Relaxed structures: P-3m1 Hf2N2S(0001) on R-3m Sb2Te3(0001)

4 cells of Hf2N2S(0001) on 3 of Sb2Te3(0001), with [2-1-10] along [10-10]; the film is strained by +3.9% and +3.9% in the plane and −2.4% along its normal. The learned potential PET-MAD placed the film on the substrate, for up to three pairs of terminations. DFT then relaxed up to 6 Å on each side of the interface, with the rest of the substrate held and the rest of the film rigid, and the same atoms of each slab alone.

The interface (32 Hf, 32 N, 16 S, 18 Sb and 27 Te atoms), relaxed in r2SCAN+rVV10:
125
Lattice="0 7.4168 0 -6.4231 -3.7084 0 0 0 67.2" pbc="T T F"
Te -4.277 0 6.554
Te -6.418 3.709 6.554
Te -2.136 3.709 6.554
Sb -4.278 -2.469 8.245
Sb -6.419 1.239 8.245
Sb -2.137 1.239 8.245
Te -6.421 -1.234 10.217
Te -2.139 -1.234 10.217
Te -4.28 2.474 10.217
Sb -4.282 0 12.184
Sb 0 0 12.184
Sb -2.141 3.708 12.184
Te -4.282 -2.472 13.886
Te -2.141 1.236 13.886
Te 0 4.944 13.886
Te -2.141 -1.236 16.915
Te -4.282 2.472 16.915
Te 0 2.472 16.915
Sb -4.282 0 18.616
Sb 0 0 18.616
Sb -2.141 3.708 18.616
Te -4.282 -2.472 20.59
Te -2.141 1.236 20.59
Te 0 4.944 20.59
Sb -2.141 -1.236 22.563
Sb -4.282 2.472 22.563
Sb 0 2.472 22.563
Te -4.282 0 24.265
Te 0 0 24.265
Te -2.141 3.708 24.265
Te -4.282 -2.472 27.293
Te -2.141 1.236 27.293
Te 0 4.944 27.293
Sb -2.141 -1.236 28.995
Sb -4.282 2.472 28.995
Sb 0 2.472 28.995
Te -4.254 0.047 30.962
Te -0.058 -0.002 30.963
Te -2.113 3.658 30.961
Sb -2.144 1.235 32.757
Sb -4.282 4.942 33.008
Sb -0.003 4.941 33.062
Te -6.28 -1.218 34.69
Te -4.375 2.58 34.687
Te -2.193 6.045 34.689
N -1.014 -0.554 37.376
N -4.255 1.144 37.375
N -1.164 3.101 37.375
N -4.285 4.939 37.372
Hf -5.348 -0.636 37.783
Hf -5.349 3.097 37.784
Hf -2.159 4.938 37.784
Hf -2.144 1.23 37.886
S -6.416 -2.47 39.673
S -3.211 -0.637 39.673
S -3.226 3.088 39.673
S -0.003 4.938 39.651
Hf -4.287 1.231 41.524
Hf -1.071 3.085 41.524
Hf -4.285 4.938 41.527
Hf -1.073 6.79 41.524
N -5.355 -0.622 41.933
N -2.144 1.23 41.93
N -5.357 3.083 41.933
N -2.142 4.937 41.933
N -4.285 1.229 43.629
N -1.074 3.083 43.629
N -4.285 4.938 43.629
N -1.074 6.792 43.629
Hf -5.355 -0.624 44.032
Hf -2.143 1.231 44.032
Hf -5.355 3.085 44.032
Hf -2.143 4.939 44.032
S -3.212 -0.627 45.896
S 0 1.227 45.896
S -3.212 3.081 45.896
S 0 4.935 45.896
Hf -4.285 1.23 47.761
Hf -1.073 3.084 47.761
Hf -4.285 4.938 47.761
Hf -1.073 6.792 47.761
N -5.355 -0.623 48.165
N -2.143 1.231 48.165
N -5.355 3.085 48.165
N -2.143 4.939 48.165
N -4.285 1.229 49.868
N -1.074 3.083 49.868
N -4.285 4.938 49.868
N -1.074 6.792 49.868
Hf -5.355 -0.624 50.272
Hf -2.143 1.231 50.272
Hf -5.355 3.085 50.272
Hf -2.143 4.939 50.272
S -3.212 -0.627 52.135
S 0 1.227 52.135
S -3.212 3.081 52.135
S 0 4.935 52.135
Hf -4.285 1.23 54.001
Hf -1.073 3.084 54.001
Hf -4.285 4.938 54.001
Hf -1.073 6.792 54.001
N -5.355 -0.623 54.404
N -2.143 1.231 54.404
N -5.355 3.085 54.404
N -2.143 4.939 54.404
N -4.285 1.229 56.108
N -1.074 3.083 56.108
N -4.285 4.938 56.108
N -1.074 6.792 56.108
Hf -5.357 -0.623 56.514
Hf -2.145 1.231 56.514
Hf -5.357 3.085 56.514
Hf -2.145 4.939 56.514
S -6.418 -2.48 58.367
S -3.206 -0.626 58.367
S -6.418 1.229 58.367
S -3.206 3.083 58.367
Hf -4.29 1.229 60.233
Hf -1.078 3.083 60.233
Hf -4.29 4.937 60.233
Hf -1.078 6.792 60.233
N -5.359 -0.622 60.707
N -2.147 1.233 60.707
N -5.359 3.087 60.707
N -2.147 4.941 60.707

The strained slab of P-3m1 Hf2N2S(0001) alone (32 Hf, 32 N and 16 S atoms), relaxed in r2SCAN+rVV10:
80
Lattice="0 7.4168 0 -6.4231 -3.7084 0 0 0 38.4" pbc="T T F"
N -4.283 1.228 7.514
N -1.072 3.082 7.514
N -4.283 4.936 7.514
N -1.072 6.79 7.514
Hf -5.355 -0.626 7.99
Hf -2.143 1.228 7.99
Hf -5.355 3.082 7.99
Hf -2.143 4.937 7.99
S -3.212 -0.627 9.84
S 0 1.227 9.84
S -3.212 3.081 9.84
S 0 4.936 9.84
Hf -4.283 1.229 11.706
Hf -1.071 3.083 11.706
Hf -4.283 4.937 11.706
Hf -1.071 6.791 11.706
N -5.353 -0.625 12.11
N -2.142 1.229 12.11
N -5.353 3.083 12.11
N -2.142 4.937 12.11
N -4.283 1.228 13.808
N -1.072 3.083 13.808
N -4.283 4.937 13.808
N -1.072 6.791 13.808
Hf -5.353 -0.624 14.211
Hf -2.141 1.23 14.211
Hf -5.353 3.084 14.211
Hf -2.141 4.938 14.211
S -6.421 -2.482 16.075
S -3.21 -0.628 16.075
S -6.421 1.226 16.075
S -3.21 3.08 16.075
Hf -4.283 1.229 17.94
Hf -1.071 3.083 17.94
Hf -4.283 4.937 17.94
Hf -1.071 6.792 17.94
N -5.353 -0.624 18.344
N -2.141 1.23 18.344
N -5.353 3.084 18.344
N -2.141 4.938 18.344
N -4.283 1.228 20.047
N -1.072 3.083 20.047
N -4.283 4.937 20.047
N -1.072 6.791 20.047
Hf -5.353 -0.624 20.451
Hf -2.141 1.23 20.451
Hf -5.353 3.084 20.451
Hf -2.141 4.938 20.451
S -6.421 -2.482 22.315
S -3.21 -0.628 22.315
S -6.421 1.226 22.315
S -3.21 3.08 22.315
Hf -4.283 1.229 24.18
Hf -1.071 3.083 24.18
Hf -4.283 4.937 24.18
Hf -1.071 6.792 24.18
N -5.353 -0.624 24.584
N -2.141 1.23 24.584
N -5.353 3.084 24.584
N -2.141 4.938 24.584
N -4.283 1.228 26.287
N -1.072 3.083 26.287
N -4.283 4.937 26.287
N -1.072 6.791 26.287
Hf -5.355 -0.624 26.693
Hf -2.143 1.23 26.693
Hf -5.355 3.084 26.693
Hf -2.143 4.939 26.693
S -6.416 -2.481 28.547
S -3.204 -0.626 28.547
S -6.416 1.228 28.547
S -3.204 3.082 28.547
Hf -4.288 1.228 30.413
Hf -1.076 3.082 30.413
Hf -4.288 4.937 30.413
Hf -1.076 6.791 30.413
N -5.357 -0.622 30.886
N -2.145 1.232 30.886
N -5.357 3.086 30.886
N -2.145 4.94 30.886
